Relaxed structures: Fd-3m TiW(111) [bcc (111)] on P63/mmc SrAgP(0001)

2 cells of TiW(111) on 2 of SrAgP(0001), with [10-1] along [2-1-10]; the film is strained by −2.0% and −2.0% in the plane and +2.2% along its normal. The learned potential PET-MAD placed the film on the substrate, for up to three pairs of terminations. DFT then relaxed up to 6 Å on each side of the interface, with the rest of the substrate held and the rest of the film rigid, and the same atoms of each slab alone.

The interface (12 Ag, 12 P, 12 Sr, 16 Ti and 16 W atoms), relaxed in r2SCAN+rVV10:
68
Lattice="-2.197 3.8053 0 -6.591 -3.8053 0 0 0 53.76" pbc="T T F"
Ag -4.009 2.758 7.165
P -2.261 1.231 7.784
Sr -2.298 3.746 9.474
Sr -4.298 0.056 9.568
Ag -4.408 -2.545 11.495
P -6.574 -1.258 11.533
P -2.208 -1.274 11.631
Ag -2.17 1.282 11.578
Sr -4.394 0 13.619
Sr 0 0 13.619
P -4.394 -2.537 15.681
Ag -6.591 -1.268 15.681
Ag -2.197 -1.268 15.681
P -2.197 1.268 15.681
Sr -4.394 0 17.744
Sr 0 0 17.744
Ag -4.394 -2.537 19.807
P -6.591 -1.268 19.807
P -2.197 -1.268 19.807
Ag -2.197 1.268 19.807
Sr -4.394 0 21.87
Sr 0 0 21.87
P -4.394 -2.537 23.933
Ag -6.591 -1.268 23.933
Ag -2.197 -1.268 23.933
P -2.197 1.268 23.933
Sr -4.394 0 25.995
Sr 0 0 25.995
P -6.577 -1.26 28.001
Ag -2.192 1.272 28.045
Ag -4.399 -2.54 28.081
P -2.196 -1.268 28.056
Sr -4.338 0.032 30.128
Sr -0.042 -0.024 30.091
Ag -6.589 -1.27 32.14
P -2.199 -1.266 32.394
Ti -6.579 1.273 32.952
Ti -2.198 1.27 33.013
Ti -4.367 0.01 33.819
Ti -2.21 3.795 33.893
W -6.576 -1.263 34.912
W -4.394 2.533 34.896
W -6.59 1.265 35.758
W -2.187 1.271 35.798
Ti -8.783 -0.001 36.685
Ti -4.388 -0.001 36.691
Ti -6.58 -1.266 37.646
Ti -4.385 2.538 37.668
W -6.583 1.269 38.565
W -2.189 1.269 38.565
W -8.78 0.001 39.498
W -4.386 0.001 39.498
Ti -6.583 -1.268 40.435
Ti -4.386 2.537 40.435
Ti -6.583 1.269 41.371
Ti -2.189 1.269 41.371
W -8.778 0 42.296
W -4.384 0 42.296
W -6.58 -1.269 43.218
W -4.383 2.536 43.218
Ti -6.581 1.266 44.136
Ti -2.187 1.266 44.136
Ti -8.777 -0.004 45.216
Ti -4.383 -0.004 45.216
W -6.578 -1.273 45.935
W -4.381 2.532 45.935
W -6.578 1.266 46.667
W -2.184 1.266 46.667

The strained slab of Fd-3m TiW(111) [bcc (111)] alone (16 Ti and 16 W atoms), relaxed in r2SCAN+rVV10:
32
Lattice="-2.197 3.8053 0 -6.591 -3.8053 0 0 0 26.88" pbc="T T F"
Ti -6.554 1.276 6.639
Ti -2.168 1.291 6.639
Ti -6.579 -3.798 7.582
Ti -4.378 0.001 7.582
W -6.582 -1.265 8.348
W -4.383 2.537 8.348
W -6.572 1.275 9.29
W -2.179 1.276 9.29
Ti -8.776 0.005 10.26
Ti -4.381 0.003 10.26
Ti -6.585 -1.267 11.153
Ti -4.387 2.537 11.153
W -6.581 1.271 12.106
W -2.187 1.271 12.106
W -8.779 0.002 13.04
W -4.385 0.002 13.04
Ti -6.582 -1.266 13.976
Ti -4.385 2.539 13.976
Ti -6.582 1.271 14.912
Ti -2.188 1.271 14.912
W -8.776 0.001 15.837
W -4.382 0.001 15.837
W -6.579 -1.268 16.76
W -4.382 2.538 16.76
Ti -6.579 1.268 17.677
Ti -2.185 1.268 17.677
Ti -8.775 -0.002 18.757
Ti -4.381 -0.002 18.757
W -6.576 -1.271 19.477
W -4.379 2.534 19.477
W -6.576 1.267 20.209
W -2.182 1.267 20.209

The interface (12 Ag, 12 P, 12 Sr, 16 Ti and 16 W atoms), relaxed in r2SCAN+rVV10:
68
Lattice="-2.197 3.8053 0 -6.591 -3.8053 0 0 0 53.76" pbc="T T F"
Ag -4.009 2.758 7.189
P -2.261 1.231 7.808
Sr -2.298 3.746 9.497
Sr -4.298 0.056 9.591
Ag -4.408 -2.545 11.518
P -6.574 -1.258 11.557
Ag -2.17 1.282 11.601
P -2.208 -1.274 11.655
Sr -4.394 0 13.642
Sr 0 0 13.642
P -4.394 -2.537 15.705
Ag -6.591 -1.268 15.705
Ag -2.197 -1.268 15.705
P -2.197 1.268 15.705
Sr -4.394 0 17.768
Sr 0 0 17.768
Ag -4.394 -2.537 19.831
P -6.591 -1.268 19.831
P -2.197 -1.268 19.831
Ag -2.197 1.268 19.831
Sr -4.394 0 21.894
Sr 0 0 21.894
P -4.394 -2.537 23.956
Ag -6.591 -1.268 23.956
Ag -2.197 -1.268 23.956
P -2.197 1.268 23.956
Sr -4.394 0 26.019
Sr 0 0 26.019
P -2.193 -1.266 28.011
Ag -2.187 1.274 28.036
Ag -4.392 -2.535 28.13
P -6.569 -1.256 28.112
Sr -0.089 -0.052 30.086
Sr -4.258 0.078 30.177
Ag -6.566 -1.254 31.927
P -2.115 -1.222 32.229
W -4.317 -2.493 33.02
W -2.217 1.257 32.986
W -6.589 -3.804 33.684
W -4.355 0.022 33.741
Ti -6.601 -1.275 34.566
Ti -2.18 -1.259 34.753
Ti -6.6 1.263 35.589
Ti -2.176 1.28 35.646
W -6.58 -3.799 36.533
W -4.382 0.006 36.543
W -6.57 -1.257 37.441
W -2.177 -1.257 37.486
Ti -4.365 -2.52 38.416
Ti -2.168 1.286 38.416
Ti -6.562 -3.788 39.352
Ti -4.365 0.017 39.352
W -6.562 -1.251 40.289
W -2.168 -1.251 40.289
W -4.365 -2.52 41.222
W -2.168 1.286 41.222
Ti -8.758 0.016 42.135
Ti -4.364 0.016 42.135
Ti -6.559 -1.251 43.072
Ti -4.362 2.555 43.072
W -6.56 1.285 44.023
W -2.166 1.285 44.023
W -8.755 0.014 44.998
W -4.361 0.014 44.998
Ti -6.553 -1.257 45.773
Ti -4.356 2.548 45.773
Ti -6.553 1.282 46.657
Ti -2.159 1.282 46.657

The strained slab of Fd-3m TiW(111) [bcc (111)] alone (16 Ti and 16 W atoms), relaxed in r2SCAN+rVV10:
32
Lattice="-2.197 3.8053 0 -6.591 -3.8053 0 0 0 26.88" pbc="T T F"
W -4.374 -2.522 6.704
W -2.178 1.284 6.704
W -6.576 -3.792 7.428
W -4.379 0.013 7.428
Ti -6.584 -1.261 8.134
Ti -2.19 -1.261 8.134
Ti -4.386 -2.528 9.221
Ti -2.189 1.277 9.221
W -6.58 -3.794 10.134
W -4.383 0.011 10.134
W -6.569 -1.252 11.011
W -2.176 -1.251 11.011
Ti -4.364 -2.515 11.968
Ti -2.167 1.291 11.968
Ti -6.561 -3.783 12.903
Ti -4.364 0.023 12.903
W -6.561 -1.246 13.84
W -2.167 -1.246 13.84
W -4.364 -2.514 14.773
W -2.167 1.291 14.773
Ti -6.56 -3.784 15.687
Ti -4.363 0.022 15.687
Ti -6.558 -1.245 16.624
Ti -2.164 -1.245 16.624
W -4.362 -2.515 17.575
W -2.165 1.29 17.575
W -6.558 -3.786 18.549
W -4.361 0.019 18.549
Ti -6.552 -1.252 19.325
Ti -4.355 2.553 19.325
Ti -6.552 1.287 20.209
Ti -2.158 1.287 20.209

The interface (12 Ag, 12 P, 12 Sr, 16 Ti and 16 W atoms), relaxed in r2SCAN+rVV10:
68
Lattice="-2.197 3.8053 0 -6.591 -3.8053 0 0 0 53.76" pbc="T T F"
Ag -4.009 2.758 6.825
P -2.261 1.231 7.444
Sr -2.298 3.746 9.133
Sr -4.298 0.056 9.228
Ag -4.408 -2.545 11.155
P -6.574 -1.258 11.193
Ag -2.17 1.282 11.238
P -2.208 -1.274 11.291
Sr -4.394 0 13.278
Sr 0 0 13.278
P -4.394 -2.537 15.341
Ag -6.591 -1.268 15.341
Ag -2.197 -1.268 15.341
P -2.197 1.268 15.341
Sr -4.394 0 17.404
Sr 0 0 17.404
Ag -4.394 -2.537 19.467
P -6.591 -1.268 19.467
P -2.197 -1.268 19.467
Ag -2.197 1.268 19.467
Sr -4.394 0 21.53
Sr 0 0 21.53
P -4.394 -2.537 23.593
Ag -6.591 -1.268 23.593
Ag -2.197 -1.268 23.593
P -2.197 1.268 23.593
Sr -4.394 0 25.655
Sr 0 0 25.655
Ag -4.381 -2.527 27.68
P -6.59 -1.266 27.677
P -2.194 -1.265 27.701
Ag -2.222 1.256 27.809
Sr -6.516 -3.758 29.713
Sr -4.49 -0.051 29.787
Ag -2.194 1.276 31.52
P -4.447 -2.56 31.667
Ti -6.458 -1.183 32.826
Ti -2.368 -1.358 32.952
W -4.458 -2.565 34.11
W -2.255 1.245 34.141
W -4.457 -0.027 34.894
W -0.06 -0.024 34.855
Ti -6.662 -1.3 35.766
Ti -2.241 -1.284 35.766
Ti -4.443 -2.555 36.85
Ti -2.252 1.247 36.799
W -4.444 -0.018 37.716
W -0.055 -0.021 37.718
W -6.634 -1.282 38.633
W -2.24 -1.282 38.633
Ti -4.437 -2.551 39.57
Ti -2.24 1.254 39.57
Ti -4.437 -0.014 40.505
Ti -0.043 -0.014 40.505
W -6.634 -1.282 41.442
W -2.24 -1.282 41.442
W -4.436 -2.551 42.363
W -2.239 1.254 42.363
Ti -4.435 -0.015 43.282
Ti -0.041 -0.015 43.282
Ti -6.635 -1.284 44.24
Ti -2.241 -1.284 44.24
W -4.435 -2.556 45.241
W -2.238 1.25 45.241
W -4.432 -0.022 45.961
W -0.038 -0.022 45.961
Ti -6.634 -1.29 46.987
Ti -2.24 -1.29 46.987

The strained slab of Fd-3m TiW(111) [bcc (111)] alone (16 Ti and 16 W atoms), relaxed in r2SCAN+rVV10:
32
Lattice="-2.197 3.8053 0 -6.591 -3.8053 0 0 0 28" pbc="T T F"
Ti -6.663 -1.294 7.056
Ti -2.269 -1.295 7.056
W -4.468 -2.564 8.084
W -2.271 1.241 8.084
W -4.468 -0.028 8.792
W -0.074 -0.028 8.792
Ti -6.664 -1.294 9.781
Ti -2.269 -1.295 9.781
Ti -4.461 -2.56 10.739
Ti -2.264 1.245 10.738
W -4.464 -0.024 11.661
W -0.07 -0.024 11.661
W -6.654 -1.287 12.597
W -2.26 -1.287 12.597
Ti -4.457 -2.556 13.533
Ti -2.26 1.249 13.533
Ti -4.457 -0.019 14.469
Ti -0.063 -0.019 14.469
W -6.653 -1.287 15.406
W -2.26 -1.287 15.406
W -4.456 -2.556 16.327
W -2.259 1.249 16.327
Ti -4.455 -0.021 17.246
Ti -0.061 -0.021 17.246
Ti -6.655 -1.29 18.204
Ti -2.26 -1.29 18.204
W -4.455 -2.561 19.205
W -2.257 1.245 19.205
W -4.452 -0.027 19.924
W -0.058 -0.027 19.924
Ti -6.654 -1.295 20.95
Ti -2.26 -1.295 20.95
